Relaxed structures: Fm-3m Pd(110) on Pbcn MgTe2O5(010)

8 cells of Pd(110) on 2 of MgTe2O5(010), with [3-3-2] along [101]; the film is strained by +2.3% and −2.5% in the plane and +0.7% along its normal. The learned potential PET-MAD placed the film on the substrate, for up to three pairs of terminations. DFT then relaxed up to 6 Å on each side of the interface, with the rest of the substrate held and the rest of the film rigid, and the same atoms of each slab alone.

The interface (Mg16O80Pd72Te32), relaxed in r2SCAN+rVV10:
200
Lattice="5.9394 7.2171 0 -5.9394 7.2171 0 0 0 46.08" pbc="T T F"
O 0.073 1.145 6.71
O -3.048 6.09 6.715
O 2.891 6.09 6.715
O 0.073 8.362 6.71
O 1.482 3.613 6.761
O 1.482 10.83 6.761
Mg -1.486 7.225 7.066
Mg 4.454 7.225 7.066
Te 0.037 2.694 7.728
Te -3.013 4.533 7.721
Te 2.926 4.533 7.721
Te 0.037 9.911 7.728
O -0.942 5.818 8.33
O -2.03 8.628 8.335
O 3.909 8.628 8.335
O -0.942 13.035 8.33
O 1.053 2.221 9.261
O -4.027 4.995 9.26
O 1.913 4.995 9.26
O 1.053 9.438 9.261
Te 0.027 6.255 9.873
Te -2.995 8.178 9.876
Te 2.944 8.178 9.876
Te 0.027 13.472 9.873
O -0.268 4.669 10.81
O -1.482 7.222 10.802
O 4.457 7.222 10.802
O -2.704 9.763 10.814
O 3.236 9.763 10.814
O -0.268 11.886 10.81
Mg 1.484 3.606 10.868
Mg 1.484 10.823 10.868
Mg -1.485 3.609 12.101
Mg -1.485 10.826 12.101
O 0.295 2.534 12.201
O -3.265 4.683 12.201
O 2.674 4.683 12.201
O -4.455 7.217 12.154
O 1.485 7.217 12.154
O 0.295 9.751 12.201
Te 0.034 0.96 13.143
Te -3.004 6.257 13.143
Te 2.935 6.257 13.143
Te 0.034 8.177 13.143
O -1.09 4.985 13.669
O -1.88 9.449 13.669
O 4.059 9.449 13.669
O -1.09 12.202 13.669
O 1.09 1.376 14.631
O -4.059 5.841 14.631
O 1.88 5.841 14.631
O 1.09 8.593 14.631
Te -0.035 4.569 15.156
Te -2.935 9.865 15.156
Te 3.004 9.865 15.156
Te -0.035 11.786 15.156
O -1.485 3.609 16.145
O -0.295 6.142 16.099
O -2.674 8.292 16.099
O 3.265 8.292 16.099
O -1.485 10.826 16.145
O -0.295 13.359 16.099
Mg -4.455 7.217 16.198
Mg 1.485 7.217 16.198
O 1.485 3.609 17.447
Mg -1.485 7.217 17.394
Mg 4.454 7.217 17.394
O 1.485 10.826 17.447
O 0.295 1.075 17.494
O -3.265 6.142 17.494
O 2.674 6.142 17.494
O 0.295 8.292 17.494
Te 0.034 2.648 18.437
Te -3.004 4.569 18.437
Te 2.935 4.569 18.437
Te 0.034 9.865 18.437
O -1.09 5.841 18.962
O -1.88 8.593 18.962
O 4.059 8.593 18.962
O -1.09 13.058 18.962
O 1.09 2.232 19.924
O -4.059 4.985 19.924
O 1.88 4.985 19.924
O 1.09 9.449 19.924
Te -0.035 6.257 20.449
Te -2.935 8.177 20.449
Te 3.004 8.177 20.449
Te -0.035 13.474 20.449
O -0.295 4.683 21.392
O -1.485 7.217 21.439
O 4.454 7.217 21.439
O -2.674 9.751 21.392
O 3.265 9.751 21.392
O -0.295 11.9 21.392
Mg 1.485 3.609 21.491
Mg 1.485 10.826 21.491
Mg -1.492 3.763 22.718
Mg -1.477 10.671 22.719
O 0.256 2.621 22.791
O 2.714 4.596 22.792
O -3.308 4.753 22.834
O 1.565 7.121 22.822
O -4.531 7.315 22.823
O 0.339 9.682 22.833
Te -0.182 1.102 23.733
Te 3.152 6.116 23.732
Te -3.161 6.343 23.798
Te 0.193 8.092 23.797
O -0.867 5.149 24.199
O -2.097 9.285 24.201
O -1.908 2.44 24.269
O -1.061 11.993 24.27
O -4.342 5.876 25.216
O 1.372 8.562 25.216
O 0.69 1.506 25.334
O 2.279 5.716 25.334
Te 0.052 4.688 25.76
Te -3.018 9.748 25.761
Te 2.985 10.011 25.834
Te -0.014 11.643 25.836
O 0.003 6.441 26.478
O -2.973 7.996 26.479
O -1.61 4.055 26.644
Mg -4.948 7.243 26.64
Mg 1.977 7.195 26.64
O 3.615 8.426 26.635
O -1.357 10.38 26.646
O -0.647 13.229 26.635
Pd 1.126 9.494 28.355
Pd 1.838 12.163 28.355
Pd -0.418 3.966 28.504
Pd 4.15 5.905 28.479
Pd 4.755 8.535 28.48
Pd -2.557 10.474 28.503
Pd 0.196 6.707 28.551
Pd -3.17 7.733 28.551
Pd -5.484 6.794 29.74
Pd 2.51 7.647 29.74
Pd 1.138 2.259 29.765
Pd 1.827 4.965 29.765
Pd -1.929 5.786 29.835
Pd -1.045 8.655 29.835
Pd 3.263 10.343 29.786
Pd -0.299 11.314 29.786
Pd -0.384 4.032 31.197
Pd 4.081 5.883 31.151
Pd 0.343 6.757 31.167
Pd -3.317 7.684 31.168
Pd 4.824 8.558 31.151
Pd 1.115 9.475 31.2
Pd -2.59 10.409 31.197
Pd 1.849 12.183 31.2
Pd -5.567 6.776 32.548
Pd 2.592 7.665 32.548
Pd 1.117 2.255 32.552
Pd 1.848 4.969 32.552
Pd -1.859 5.865 32.578
Pd -1.116 8.577 32.578
Pd 3.337 10.368 32.566
Pd -0.372 11.291 32.566
Pd -1.116 1.357 33.951
Pd -0.374 4.063 33.951
Pd -4.086 4.965 33.951
Pd 4.081 5.868 33.951
Pd 0.369 6.77 33.951
Pd -3.343 7.672 33.951
Pd 1.111 9.476 33.951
Pd -2.601 10.378 33.951
Pd 1.11 2.26 35.308
Pd -2.602 3.162 35.308
Pd 1.853 4.966 35.308
Pd -1.859 5.868 35.308
Pd -5.571 6.77 35.308
Pd 2.595 7.673 35.308
Pd -1.117 8.575 35.308
Pd -0.375 11.281 35.308
Pd -1.117 1.357 36.692
Pd -0.375 4.064 36.692
Pd -4.087 4.966 36.692
Pd 4.079 5.868 36.692
Pd 0.367 6.77 36.692
Pd -3.345 7.672 36.692
Pd 1.11 9.477 36.692
Pd -2.602 10.379 36.692
Pd 1.108 2.259 38.107
Pd 1.851 4.965 38.107
Pd -1.861 5.867 38.107
Pd 2.593 7.671 38.107
Pd -1.119 8.573 38.107
Pd 3.336 10.378 38.107
Pd -0.377 11.28 38.107
Pd 0.366 13.986 38.107
Pd -0.376 4.063 39.391
Pd 4.078 5.867 39.391
Pd 0.366 6.77 39.391
Pd -3.346 7.672 39.391
Pd 4.82 8.574 39.391
Pd 1.108 9.476 39.391
Pd -2.604 10.378 39.391
Pd 1.851 12.182 39.391

The strained slab of Fm-3m Pd(110) alone (Pd72), relaxed in r2SCAN+rVV10:
72
Lattice="5.9394 7.2171 0 -5.9394 7.2171 0 0 0 24" pbc="T T F"
Pd -1.115 1.36 6.556
Pd -0.372 4.067 6.556
Pd -4.083 4.969 6.557
Pd 4.081 5.87 6.557
Pd 0.372 6.774 6.556
Pd -3.342 7.675 6.557
Pd 1.115 9.48 6.557
Pd -2.6 10.382 6.557
Pd 1.111 2.261 7.822
Pd -2.599 3.164 7.823
Pd 1.853 4.968 7.823
Pd -1.857 5.871 7.822
Pd -5.57 6.772 7.822
Pd 2.597 7.674 7.823
Pd -1.115 8.577 7.822
Pd -0.373 11.283 7.822
Pd -4.086 4.967 9.25
Pd -3.344 7.673 9.25
Pd 1.11 9.477 9.25
Pd -1.117 1.358 9.25
Pd -0.374 4.064 9.25
Pd 4.08 5.868 9.25
Pd 0.368 6.771 9.25
Pd -2.602 10.379 9.25
Pd 1.11 2.259 10.623
Pd -2.602 3.162 10.623
Pd 1.852 4.966 10.623
Pd -1.86 5.868 10.623
Pd -5.572 6.77 10.623
Pd 2.595 7.672 10.623
Pd -1.117 8.575 10.623
Pd -0.375 11.281 10.623
Pd -1.118 1.357 12.006
Pd -0.376 4.064 12.006
Pd -4.088 4.966 12.006
Pd 4.079 5.868 12.006
Pd 0.367 6.77 12.006
Pd -3.345 7.672 12.006
Pd 1.109 9.477 12.006
Pd -2.603 10.379 12.006
Pd 1.109 2.26 13.363
Pd -2.603 3.162 13.363
Pd 1.851 4.967 13.363
Pd -1.861 5.869 13.363
Pd -5.573 6.771 13.363
Pd 2.593 7.673 13.363
Pd -1.119 8.575 13.363
Pd -0.376 11.282 13.363
Pd -0.377 4.064 14.747
Pd 4.078 5.869 14.747
Pd 0.366 6.771 14.747
Pd -3.347 7.673 14.747
Pd 4.82 8.575 14.747
Pd 1.108 9.477 14.747
Pd -2.604 10.379 14.747
Pd 1.85 12.184 14.747
Pd 1.107 2.259 16.162
Pd 1.849 4.966 16.162
Pd -1.863 5.868 16.162
Pd 2.591 7.672 16.162
Pd -1.121 8.574 16.162
Pd 3.334 10.378 16.162
Pd -0.378 11.281 16.162
Pd 0.364 13.987 16.162
Pd -0.378 4.064 17.446
Pd 4.076 5.868 17.446
Pd 0.364 6.77 17.446
Pd -3.348 7.672 17.446
Pd 4.819 8.574 17.446
Pd 1.107 9.477 17.446
Pd -2.605 10.379 17.446
Pd 1.849 12.183 17.446
